Relaxed structures: I4/mcm Co2B(101) on Pm-3m Ti3AlN(110)

3 cells of Co2B(101) on 2 of Ti3AlN(110), with [1-1-1] along [001]; the film is strained by +3.4% and −3.4% in the plane and +0.0% along its normal. The learned potential PET-MAD placed the film on the substrate, for up to three pairs of terminations. DFT then relaxed up to 6 Å on each side of the interface, with the rest of the substrate held and the rest of the film rigid, and the same atoms of each slab alone.

The interface (8 Al, 21 B, 42 Co, 8 N and 24 Ti atoms), relaxed in r2SCAN+rVV10:
103
Lattice="4.1096 0 0 0 11.6238 0 0 0 35.84" pbc="T T F"
Ti 4.104 2.908 6.913
Ti 4.104 8.72 6.913
N 2.058 2.91 7.091
N 2.058 8.722 7.091
Al 4.107 0.004 7.159
Al 4.107 5.816 7.159
Ti 2.05 1.405 8.378
Ti 2.051 4.412 8.382
Ti 2.05 7.217 8.378
Ti 2.051 10.224 8.382
N 2.051 0.003 9.9
Al 4.108 2.907 9.898
N 2.051 5.815 9.9
Al 4.108 8.719 9.898
Ti 4.104 5.809 9.972
Ti 4.104 11.621 9.972
Ti 2.057 1.45 11.364
Ti 2.055 4.36 11.358
Ti 2.057 7.262 11.364
Ti 2.055 10.171 11.358
Ti 0.022 2.892 12.734
N 2.079 2.903 12.805
Al 4.106 5.822 12.845
N 2.042 8.71 12.849
Al 0.007 11.594 12.825
Ti 4.095 8.7 12.857
Ti 2.109 1.391 14.203
Ti 2.05 4.383 14.217
Ti 2.05 7.282 14.355
Ti 1.972 10.088 14.374
Al 0.066 2.906 15.599
Ti 4.093 5.792 15.722
Ti 4.106 11.604 15.661
N 2.035 5.784 15.777
N 2.061 11.594 15.763
Al 4.037 8.679 15.895
Ti 2.391 1.52 17.038
Ti 1.981 4.236 17.085
Ti 2.213 7.02 17.432
Ti 1.605 10.428 17.454
Co 3.871 5.029 18.56
Co 0.925 1.163 18.778
Co 2.506 8.843 18.87
B 1.801 5.393 19.071
B 0.38 9.286 19.125
Co 3.359 11.142 19.1
B 3.047 1.587 19.191
Co 0.503 7.268 19.216
Co 1.938 3.327 19.284
Co 1.32 10.636 20.33
Co 4.025 2.885 20.387
Co 2.635 6.738 20.353
B 2.868 4.679 20.494
B 0.055 0.792 20.606
B 1.498 8.538 20.57
Co 0.785 5.133 20.844
Co 2.12 1.262 20.921
Co 3.582 9.024 20.949
Co 2.026 3.344 21.967
Co 0.66 7.193 21.958
Co 3.388 11.087 21.961
B 4.071 3.801 22.248
B 2.702 7.661 22.245
B 1.315 11.525 22.245
Co 0.169 1.731 22.489
Co 2.922 5.595 22.465
Co 1.553 9.473 22.48
Co 2.289 1.18 23.57
Co 0.919 5.055 23.57
Co 3.659 8.929 23.57
B 1.124 2.983 23.832
B 3.864 6.857 23.832
B 2.494 10.732 23.832
Co 3.147 3.479 24.094
Co 1.777 7.354 24.094
Co 0.407 11.229 24.094
Co 0.273 1.658 25.177
Co 3.012 5.533 25.177
Co 1.643 9.407 25.177
B 2.295 2.155 25.439
B 0.925 6.029 25.439
B 3.665 9.904 25.439
Co 2.5 0.083 25.701
Co 1.131 3.957 25.701
Co 3.87 7.832 25.701
Co 3.26 3.4 26.783
Co 1.89 7.274 26.783
Co 0.52 11.149 26.783
B 3.465 1.327 27.045
B 2.095 5.202 27.045
B 0.726 9.076 27.045
Co 1.378 1.824 27.307
Co 0.008 5.699 27.307
Co 2.748 9.573 27.307
Co 2.614 0.003 28.39
Co 1.244 3.877 28.39
Co 3.983 7.752 28.39
B 0.526 0.5 28.651
B 3.266 4.374 28.651
B 1.896 8.249 28.651
Co 3.471 2.302 28.913
Co 2.102 6.177 28.913
Co 0.732 10.051 28.913

The strained slab of I4/mcm Co2B(101) alone (21 B and 42 Co atoms), relaxed in r2SCAN+rVV10:
63
Lattice="4.1096 0 0 0 11.6238 0 0 0 24" pbc="T T F"
Co 1.082 1.077 6.976
Co 3.821 4.952 6.976
Co 2.451 8.828 6.976
B 3.144 1.51 7.247
B 1.774 5.385 7.247
B 0.404 9.259 7.247
Co 1.934 3.333 7.425
Co 0.565 7.207 7.424
Co 3.305 11.082 7.425
Co 4.03 2.831 8.506
Co 2.66 6.705 8.506
Co 1.29 10.58 8.506
B 0.125 0.752 8.752
B 2.864 4.626 8.752
B 1.495 8.501 8.752
Co 2.181 1.23 9.068
Co 0.811 5.105 9.068
Co 3.551 8.979 9.068
Co 2.022 3.291 10.133
Co 0.652 7.166 10.133
Co 3.392 11.04 10.133
B 4.059 3.759 10.403
B 2.689 7.633 10.403
B 1.319 11.508 10.403
Co 0.175 1.692 10.647
Co 2.915 5.567 10.647
Co 1.545 9.441 10.646
Co 2.288 1.143 11.738
Co 0.918 5.018 11.738
Co 3.658 8.892 11.738
B 1.123 2.945 12
B 3.863 6.82 12
B 2.493 10.694 12
Co 3.146 3.442 12.262
Co 1.776 7.317 12.262
Co 0.406 11.191 12.262
Co 0.272 1.621 13.344
Co 3.011 5.495 13.344
Co 1.642 9.37 13.344
B 2.294 2.118 13.606
B 0.924 5.992 13.606
B 3.664 9.867 13.606
Co 2.499 0.045 13.868
Co 1.13 3.92 13.868
Co 3.869 7.795 13.868
Co 3.259 3.362 14.951
Co 1.889 7.237 14.951
Co 0.519 11.111 14.951
B 3.464 1.29 15.213
B 2.095 5.165 15.213
B 0.725 9.039 15.213
Co 1.377 1.787 15.475
Co 0.007 5.662 15.475
Co 2.747 9.536 15.475
Co 1.243 3.84 16.557
Co 3.982 7.715 16.557
Co 2.613 11.589 16.557
B 0.525 0.462 16.819
B 3.265 4.337 16.819
B 1.895 8.212 16.819
Co 3.471 2.265 17.081
Co 2.101 6.139 17.081
Co 0.731 10.014 17.081

The interface (8 Al, 21 B, 42 Co, 8 N and 24 Ti atoms), relaxed in r2SCAN+rVV10:
103
Lattice="4.1096 0 0 0 11.6238 0 0 0 35.84" pbc="T T F"
Ti 2.052 1.506 6.714
Ti 2.052 7.318 6.714
N 2.052 5.711 7.711
N 2.052 11.523 7.711
Ti 4.108 5.665 7.833
Ti 4.108 11.477 7.833
Al 4.108 2.715 7.929
Al 4.108 8.527 7.929
Ti 2.052 4.175 9.059
Ti 2.052 9.986 9.059
Ti 2.054 1.29 9.36
Ti 2.054 7.102 9.36
Ti 4.104 2.845 10.739
N 2.05 2.897 10.679
Al 4.107 5.737 10.695
N 2.05 8.709 10.679
Ti 4.104 8.657 10.739
Al 4.107 11.549 10.695
Ti 2.055 1.453 12.141
Ti 2.055 4.359 12.141
Ti 2.055 7.265 12.141
Ti 2.055 10.171 12.141
Ti 0.002 5.751 13.503
Al 4.101 2.82 13.582
N 2.059 5.816 13.604
N 2.007 11.575 13.645
Ti 4.066 11.558 13.583
Al 4.079 8.644 13.657
Ti 2.039 4.172 14.858
Ti 2.001 9.98 15.041
Ti 2.002 1.229 15.274
Ti 2.027 7.06 15.254
Al 0.012 5.631 16.297
Al 4.019 11.43 16.43
N 2.047 2.853 16.456
N 1.952 8.585 16.7
Ti 4.001 8.423 16.945
Ti 4.072 2.568 17.061
Ti 2.107 4.558 17.475
Ti 1.97 10.374 17.777
Co 1.883 8.084 18.737
Co 3.387 0.563 18.845
Co 0.37 4.324 18.942
B 3.945 7.729 19.202
Co 4.093 9.801 19.291
B 1.22 0.15 19.352
Co 1.338 2.151 19.396
B 2.522 3.874 19.462
Co 2.747 5.962 19.485
Co 0.741 6.449 20.518
Co 2.085 10.317 20.479
Co 3.45 2.546 20.587
B 0.912 8.499 20.634
B 2.326 0.779 20.713
B 3.624 4.64 20.818
Co 2.955 8.05 21.009
Co 0.233 0.277 21.081
Co 1.53 4.162 21.135
Co 2.812 5.999 22.143
Co 0.08 9.82 22.103
Co 1.435 2.085 22.152
B 3.473 1.613 22.421
B 0.73 5.529 22.434
B 2.125 9.378 22.397
Co 0.965 7.588 22.633
Co 2.334 11.434 22.639
Co 3.687 3.696 22.691
Co 0.331 0.362 23.742
Co 1.701 4.237 23.742
Co 3.071 8.111 23.742
B 0.537 2.434 24.004
B 1.907 6.309 24.004
B 3.276 10.184 24.004
Co 2.559 1.938 24.266
Co 3.929 5.812 24.266
Co 1.189 9.687 24.266
Co 3.795 3.759 25.348
Co 1.055 7.634 25.348
Co 2.425 11.508 25.348
B 1.707 3.262 25.61
B 3.077 7.137 25.61
B 0.337 11.011 25.61
Co 0.543 1.46 25.872
Co 1.913 5.334 25.872
Co 3.283 9.209 25.872
Co 2.672 2.018 26.955
Co 4.042 5.892 26.955
Co 1.302 9.767 26.955
B 1.508 0.215 27.217
B 2.878 4.09 27.217
B 0.138 7.964 27.217
Co 0.79 3.593 27.479
Co 2.16 7.467 27.479
Co 3.53 11.342 27.479
Co 0.656 1.54 28.561
Co 2.026 5.414 28.561
Co 3.396 9.289 28.561
B 2.678 1.043 28.823
B 4.048 4.917 28.823
B 1.308 8.792 28.823
Co 2.884 3.115 29.085
Co 0.144 6.99 29.085
Co 1.514 10.864 29.085

The interface (8 Al, 21 B, 42 Co, 8 N and 24 Ti atoms), relaxed in r2SCAN+rVV10:
103
Lattice="4.1096 0 0 0 11.6238 0 0 0 35.84" pbc="T T F"
Ti 2.047 1.4 6.951
Ti 2.05 4.42 6.956
Ti 2.047 7.212 6.951
Ti 2.05 10.232 6.956
Al 4.103 2.908 8.264
Al 4.103 8.72 8.264
N 2.045 0.006 8.382
Ti 4.1 0.001 8.366
N 2.045 5.818 8.382
Ti 4.1 5.812 8.366
Ti 2.053 1.459 9.8
Ti 2.051 4.357 9.797
Ti 2.053 7.271 9.8
Ti 2.051 10.168 9.797
N 2.051 2.906 11.245
N 2.051 8.718 11.245
Al 4.107 0 11.254
Ti 4.106 2.905 11.253
Al 4.107 5.812 11.254
Ti 4.106 8.717 11.253
Ti 2.03 1.383 12.624
Ti 2.059 7.163 12.648
Ti 2.025 4.228 12.836
Ti 2.059 10.096 12.759
N 1.992 0.02 14.125
Ti 4.053 0.013 14.125
Al 0.016 8.703 14.11
Al 4.055 2.899 14.188
N 2.054 5.728 14.214
Ti 0.001 5.767 14.214
Ti 1.976 1.544 15.512
Ti 2.085 7.323 15.507
Ti 2.051 10.363 15.685
Ti 2.05 4.468 15.933
N 2.196 8.781 16.86
Al 4.008 0.033 16.964
Al 0.031 6.05 16.988
Ti 0.153 8.832 17.041
N 1.885 2.748 17.11
Ti 3.946 2.76 17.448
Co 1.83 0.928 18.113
Co 2.351 8.531 18.728
Co 3.75 4.718 18.822
B 3.798 1.071 18.942
B 1.638 5.306 18.898
Co 1.862 3.251 19.082
Co 0.465 6.967 19.245
B 0.34 8.983 19.196
Co 3.422 10.761 19.185
Co 4.025 2.596 20.243
Co 2.603 6.459 20.313
Co 1.382 10.325 20.305
B 0.21 0.458 20.531
Co 2.23 0.979 20.628
B 2.886 4.363 20.577
B 1.446 8.243 20.56
Co 0.83 4.867 20.85
Co 3.479 8.727 20.892
Co 2.02 3.012 21.863
Co 0.629 6.923 21.922
Co 3.375 10.819 21.903
B 4.045 3.522 22.148
B 1.299 11.336 22.096
B 2.667 7.373 22.208
Co 0.168 1.457 22.384
Co 2.901 5.306 22.436
Co 1.519 9.221 22.438
Co 2.275 0.904 23.504
Co 0.905 4.778 23.504
Co 3.645 8.653 23.504
B 1.111 2.706 23.766
B 3.85 6.581 23.766
B 2.481 10.455 23.766
Co 3.133 3.203 24.028
Co 1.763 7.078 24.028
Co 0.393 10.952 24.028
Co 0.259 1.381 25.111
Co 2.998 5.256 25.111
Co 1.629 9.131 25.111
B 2.281 1.878 25.373
B 0.911 5.753 25.373
B 3.651 9.628 25.373
Co 1.117 3.681 25.635
Co 3.857 7.555 25.635
Co 2.487 11.43 25.635
Co 3.246 3.123 26.717
Co 1.876 6.998 26.717
Co 0.506 10.872 26.717
B 3.451 1.051 26.979
B 2.082 4.925 26.979
B 0.712 8.8 26.979
Co 1.364 1.548 27.241
Co 4.104 5.422 27.241
Co 2.734 9.297 27.241
Co 1.23 3.601 28.323
Co 3.97 7.475 28.323
Co 2.6 11.35 28.323
B 0.512 0.223 28.586
B 3.252 4.098 28.586
B 1.882 7.972 28.586
Co 3.458 2.025 28.848
Co 2.088 5.9 28.848
Co 0.718 9.775 28.848
